Relaxed structures: amorphous Fe56Co16Ga16B12

A learned potential made each cell by melting and quenching, and DFT then relaxed it at 0 K.

A cell of the glass, with its volume free (12 B, 16 Co, 56 Fe and 16 Ga atoms), relaxed in r2SCAN:
100
Lattice="10.4614 0 0 0 10.4614 0 0 0 10.4614" pbc="T T T"
Co 2.8 9.712 0.549
Ga 1.44 7.706 0.618
Fe 0.66 2.11 0.806
Fe 4.961 2.568 0.818
B 4.457 4.735 0.803
Co 0.523 5.254 0.84
Fe 2.576 4.098 1.139
Fe 8.879 3.391 1.242
Fe 6.394 5.183 1.257
B 8.698 9.295 1.356
Fe 0.297 9.898 1.433
Ga 8.712 5.823 1.568
Fe 7.277 7.76 1.582
Ga 4.706 8.409 1.555
Fe 6.781 10.23 1.55
Co 8.841 0.977 1.695
Co 3.502 6.253 1.912
B 2.11 0.509 1.962
Fe 4.403 0.295 2.215
Co 6.823 2.507 2.184
Fe 9.874 7.798 2.384
Fe 2.942 2.288 2.487
Fe 0.666 3.594 2.776
Fe 4.825 4.118 2.834
Ga 1.293 6.257 2.904
Fe 1.878 8.916 3.025
B 5.023 2.095 3.139
Fe 0.553 1.138 3.292
Fe 7.413 4.579 3.361
Ga 5.489 6.5 3.372
Co 6.369 8.779 3.418
Ga 8.837 2.48 3.634
Fe 8.776 9.636 3.585
Co 9.696 5.194 3.728
Fe 6.608 0.716 3.816
Fe 2.699 4.527 3.8
Fe 7.967 7.129 3.966
Fe 2.754 0.504 4.111
B 1.951 2.507 4.261
Ga 4.47 9.456 4.531
Fe 0.187 7.629 4.609
Ga 2.943 7.117 4.685
Co 3.984 2.636 4.876
Fe 6.388 2.807 4.871
Ga 0.433 10.007 5.217
Fe 0.187 2.701 5.449
Fe 1.044 5.196 5.48
Ga 6.499 5.373 5.532
Fe 8.721 0.937 5.558
B 2.354 3.511 5.681
Fe 4.029 5.027 5.731
Co 5.259 7.442 5.69
Fe 6.76 9.394 5.657
Fe 8.472 3.749 5.763
Ga 9.153 6.108 5.924
B 6.79 1.014 5.985
Fe 2.007 1.272 6.163
Co 2.674 9.325 6.194
Fe 9.001 8.686 6.331
Fe 4.814 0.985 6.367
Ga 1.057 7.394 6.869
B 9.505 2.294 7.132
B 1.384 3.512 7.069
Ga 5.499 3.488 7.123
Fe 3.523 7.13 7.264
Ga 6.914 7.608 7.536
Fe 9.734 0.234 7.619
Fe 7.55 2.227 7.614
Co 3.224 2.743 7.559
Fe 10.071 4.264 7.604
Co 2.416 5.164 7.588
Ga 4.868 9.28 7.634
B 1.372 10.194 7.648
Fe 7.672 4.976 7.775
Fe 7.213 10.349 7.86
Fe 5.261 5.757 7.966
Fe 0.927 1.902 8.23
Fe 9.231 6.868 8.161
Co 3.156 0.445 8.318
B 8.669 8.892 8.529
Fe 0.228 8.711 8.746
Fe 5.136 1.726 8.765
Fe 2.662 8.607 8.885
Fe 0.893 6.311 9.096
Fe 4.06 3.928 9.329
Fe 9.346 2.33 9.389
Fe 1.421 3.886 9.396
Fe 6.656 3.808 9.638
Co 0.99 0.194 9.726
Fe 4.996 7.643 9.675
Fe 9.241 4.897 9.76
Fe 7.225 6.427 9.797
Fe 3.171 6.091 9.946
Co 7.033 9.027 9.941
B 5.304 5.565 9.995
Fe 9.101 10.33 10.01
Fe 4.935 10.268 10.138
Ga 7.137 1.424 10.204
Fe 2.928 1.671 10.377
Co 9.297 7.759 10.441

A cell of the glass, with its volume free (12 B, 16 Co, 56 Fe and 16 Ga atoms), relaxed in r2SCAN:
100
Lattice="10.4656 0 0 0 10.4656 0 0 0 10.4656" pbc="T T T"
B 4.65 2.302 0.396
Co 8.547 0.515 0.58
Fe 8.919 8.403 0.555
Fe 1.136 3.699 0.813
Fe 2.989 9.413 0.772
Fe 2.636 1.448 0.933
Fe 3.827 4.243 0.927
B 7.732 4.444 0.892
Ga 3.789 6.952 0.907
Co 6.135 8.006 0.888
Ga 1.008 7.818 0.96
Fe 0.556 10.319 1.01
Fe 5.247 0.172 1.19
Fe 9.995 5.664 1.273
Fe 8.971 2.89 1.389
Fe 6.04 5.711 1.387
B 0.433 1.903 1.54
B 7.776 7.152 1.827
Fe 6.252 3.402 1.919
B 9.24 9.776 2.1
Fe 1.697 5.753 2.326
Fe 7.213 1.273 2.55
Co 4.418 1.992 2.507
Fe 7.261 9.232 2.468
Co 8.181 5.295 2.728
Fe 9.71 7.777 2.704
Fe 9.559 1.148 2.911
Fe 4.738 8.481 2.866
Fe 3.166 10.283 2.963
Ga 2.691 3.602 3.095
Ga 4.194 5.711 3.1
Fe 0.168 3.549 3.194
Fe 1.55 1.497 3.26
Ga 0.717 9.659 3.401
Fe 6.485 7.022 3.45
Co 5.551 0.2 3.77
Ga 2.42 7.718 3.87
Fe 8.299 3.189 3.967
Fe 6.228 4.731 4.123
Fe 10.146 5.712 4.071
Co 8.817 9.74 4.2
Co 6.014 2.453 4.433
Co 8.421 7.482 4.61
Fe 3.781 1.692 4.787
Fe 1.944 5.458 5.027
Fe 4.146 4.25 5.127
Fe 6.529 9.013 5.058
Fe 4.149 9.28 5.123
Ga 10.227 1.493 5.174
Fe 4.745 6.909 5.195
Fe 1.768 2.92 5.331
Fe 0.142 8.088 5.295
Fe 7.856 1.053 5.409
Ga 2.014 0.08 5.536
Fe 8.074 5.332 5.476
Fe 10 3.889 5.841
B 4.906 2.799 6.312
Fe 5.661 0.772 6.428
Fe 7.129 3.211 6.418
B 3.495 5.787 6.434
Fe 2.265 7.795 6.411
Co 6.833 7.129 6.487
Fe 0.113 6.03 6.638
B 8.867 7.147 6.632
Fe 8.528 9.343 6.725
Fe 5.594 5.038 6.999
B 9.49 0.683 7.154
Co 3.402 1.515 7.224
Fe 3.051 3.797 7.171
Co 0.612 9.811 7.329
Fe 1.017 1.832 7.439
B 10.223 8.052 7.358
Ga 3.736 9.681 7.441
Fe 4.368 7.327 7.486
Co 6.176 9.181 7.568
Co 9.261 2.581 7.725
Fe 8.302 5.22 7.846
Co 2.094 5.886 7.912
Fe 7.438 0.978 8.081
Co 5.396 2.809 8.278
Fe 0.661 4.057 8.375
Co 8.454 7.823 8.548
B 7.519 3.104 8.604
Ga 6.288 6.845 8.92
Ga 2.054 8.102 8.928
Ga 4.098 5.144 9.093
Ga 2.074 0.335 9.213
Ga 10.262 6.334 9.244
Ga 9.647 9.914 9.188
Fe 4.784 0.797 9.279
Fe 2.895 2.845 9.448
B 8.66 2.011 9.619
Ga 4.703 8.798 9.626
Fe 6.4 4.442 9.729
Fe 9.076 4.056 9.816
Fe 7.045 9.655 9.804
Fe 0.236 1.892 9.917
Fe 1.948 5.674 10.31
Fe 6.757 2.071 10.397
Fe 8.028 6.249 10.403

A cell of the glass, with its volume free (12 B, 16 Co, 56 Fe and 16 Ga atoms), relaxed in r2SCAN:
100
Lattice="10.4654 0 0 0 10.4654 0 0 0 10.4654" pbc="T T T"
Co 4.434 0.601 0.115
Fe 7.132 7.352 0.062
Co 2.723 2.443 0.209
Fe 10.016 7.596 0.275
Fe 6.722 2.28 0.388
Fe 2.243 6.977 0.396
Fe 6.981 10.262 0.411
Ga 9.076 5.243 0.452
B 2.427 0.528 0.651
Fe 1.344 9.246 0.756
Fe 6.664 4.642 0.91
Fe 4.875 8.74 1.108
Fe 9.087 9.695 1.09
Fe 8.921 2.152 1.178
Ga 4.428 6.077 1.303
Co 0.64 1.148 1.409
Fe 4.549 3.301 1.532
Fe 2.273 4.539 1.598
B 3.352 10.022 1.755
Fe 5.529 0.846 2.108
B 7.662 0.851 2.203
Fe 0.718 6.273 2.21
Ga 8.473 7.15 2.208
Ga 0.08 3.753 2.341
Fe 3.058 1.556 2.426
Fe 2.801 8.097 2.493
Fe 6.985 9.166 2.633
Co 6.699 2.886 2.768
Ga 0.143 8.559 2.809
Co 9.479 0.229 3.127
Fe 5.179 7.569 3.205
Co 1.785 10.201 3.206
Ga 5.694 5.118 3.339
Ga 8.255 4.763 3.417
Fe 8.817 2.395 3.52
Co 4.435 9.959 3.535
Fe 3.232 5.98 3.631
Ga 2.992 3.55 3.81
Ga 0.653 1.871 4.087
Fe 7.048 0.59 4.187
Ga 4.94 1.895 4.323
Co 1.115 5.01 4.314
Fe 7.259 6.971 4.318
Ga 8.604 9.001 4.608
Fe 9.598 6.343 4.7
Fe 1.166 7.549 4.787
Ga 3.443 8.318 4.934
Co 2.672 1.299 4.981
Fe 6.073 8.915 5.246
Fe 0.451 9.967 5.191
Ga 7.303 3.055 5.338
Co 9.044 1.021 5.503
Fe 9.826 3.722 5.468
Fe 4.925 4.233 5.489
Co 5.2 6.563 5.489
Fe 4.285 0.013 5.925
Fe 2.942 5.969 6.041
Fe 2.096 3.624 6.15
Fe 7.264 5.47 6.276
Fe 6.333 1.109 6.433
Fe 0.713 1.656 6.669
B 9.306 5.478 6.654
Fe 9.111 7.706 6.677
B 0.555 8.441 6.662
Fe 7.867 9.826 6.823
Fe 4.393 2.477 6.9
Co 0.711 6.157 6.92
B 2.121 7.737 6.859
B 2.7 1.348 7.015
Fe 2.14 9.826 6.977
B 5.774 9.729 7.192
Fe 4.29 8.175 7.268
Co 8.68 2.056 7.455
B 8.415 4.262 7.537
Fe 6.673 7.472 7.494
Co 6.565 3.358 7.643
Fe 4.673 5.185 7.675
Fe 10.097 10.191 7.722
Fe 0.03 3.994 7.808
B 2.111 4.852 7.861
Fe 4.19 0.411 8.216
Co 2.713 6.649 8.424
Fe 2.236 2.872 8.454
B 10.428 2.04 8.579
Fe 9.023 6.277 8.61
Fe 6.738 0.963 8.741
Fe 0.657 8.028 8.682
Fe 6.821 5.284 9.021
Fe 8.457 8.831 9.079
Ga 5.762 9.076 9.239
Fe 1.4 0.562 9.284
Ga 4.845 2.849 9.338
Fe 8.585 3.345 9.413
Ga 3.049 8.962 9.425
Fe 4.811 6.849 9.505
Fe 0.801 5.473 9.581
Co 9.192 0.887 9.697
B 10.301 9.618 9.832
Fe 3.287 4.761 9.86
Fe 0.488 3.107 10.363

A cell of the glass, with its volume free (12 B, 16 Co, 56 Fe and 16 Ga atoms), relaxed in r2SCAN:
100
Lattice="10.4743 0 0 0 10.4743 0 0 0 10.4743" pbc="T T T"
Fe 4.3 4.288 0.114
Fe 10.266 10.363 0.091
Fe 2.808 2.314 0.471
Fe 5.61 6.412 0.558
Ga 7.578 7.999 0.638
Ga 1.5 4.402 0.712
B 1.731 0.458 0.791
Fe 6.84 3.792 0.755
Fe 3.747 0.037 0.886
Co 6.995 1.396 0.865
Co 0.376 2.034 0.9
B 8.953 1.157 1.279
Ga 5.956 9.746 1.45
Fe 9.978 5.641 1.466
Ga 10.263 8.225 1.476
B 3.767 5.851 1.614
Fe 8.933 3.215 1.802
Fe 4.013 7.962 1.832
Fe 1.82 6.737 2.009
Fe 8.33 9.79 2.046
Ga 4.96 2.322 2.052
Ga 7.593 5.725 2.071
Co 1.986 9.366 2.149
Fe 5.36 4.901 2.444
Fe 0.096 0.3 2.585
Fe 3.009 4.078 2.567
Co 2.382 1.374 2.663
Fe 0.653 3.273 2.891
Co 6.149 7.677 2.872
B 10.324 6.691 3.223
Fe 4.293 10.103 3.228
Co 8.248 1.266 3.345
Fe 8.526 7.731 3.447
Fe 7.188 3.541 3.58
B 2.872 8.2 3.632
Fe 9.258 4.996 3.662
Fe 3.788 6.179 3.79
Fe 0.701 8.384 3.848
B 9.292 2.857 3.916
Fe 1.259 5.443 4.033
Ga 6.729 9.751 4.135
B 3.906 1.46 4.216
Fe 4.627 3.72 4.357
Fe 6.517 5.852 4.407
Fe 6.024 1.627 4.54
Fe 2.327 10.233 4.541
Co 0.248 1.338 4.644
Fe 2.22 2.682 4.612
Fe 4.649 8.198 4.814
Fe 9.138 9.801 4.771
Fe 0.014 3.758 5.356
Fe 9.904 6.971 5.433
Co 2.205 7.234 5.406
Fe 4.672 10.46 5.639
Fe 8.245 2.218 5.713
Ga 2.889 4.756 5.899
Ga 8.416 4.896 5.882
Ga 7.331 7.763 5.915
Fe 0.668 9.238 6.027
Co 6.213 3.663 6.053
Fe 3.96 2.283 6.197
Ga 5.007 6.275 6.312
Co 7.464 10.228 6.641
Fe 2.097 0.726 6.891
Ga 9.95 0.815 6.85
Fe 0.75 5.441 6.941
Fe 1.499 2.956 6.971
Ga 3.085 8.885 6.963
Fe 5.994 1.52 7.265
Co 9.166 8.748 7.255
B 4.12 0.547 7.531
B 7.473 3.072 7.672
Fe 9.56 3.31 7.69
Fe 6.935 5.241 7.699
Co 5.4 9.303 7.687
B 8.078 1.446 7.787
Co 0.889 7.61 7.793
Fe 9.157 6.328 7.851
Co 2.95 6.446 7.872
Fe 4.522 4.378 7.977
Fe 0.62 9.822 8.421
Fe 7.189 7.879 8.52
Fe 3.578 2.28 8.636
Fe 2.152 4.393 8.804
Co 5.244 6.566 8.754
Ga 0.921 1.931 9.087
Fe 2.816 0.049 9.197
Fe 6.01 2.874 9.191
B 7.812 4.007 9.179
Fe 7.919 10.269 9.294
Ga 5.363 0.551 9.556
B 6.17 4.924 9.598
Fe 9.529 8.226 9.591
Fe 8.713 2.06 9.772
Fe 0.588 6.315 9.801
Ga 4.351 8.507 9.796
Co 9.843 4.218 9.891
Fe 8.148 5.927 9.994
Fe 3.048 6.381 10.218
Fe 1.79 8.588 10.332
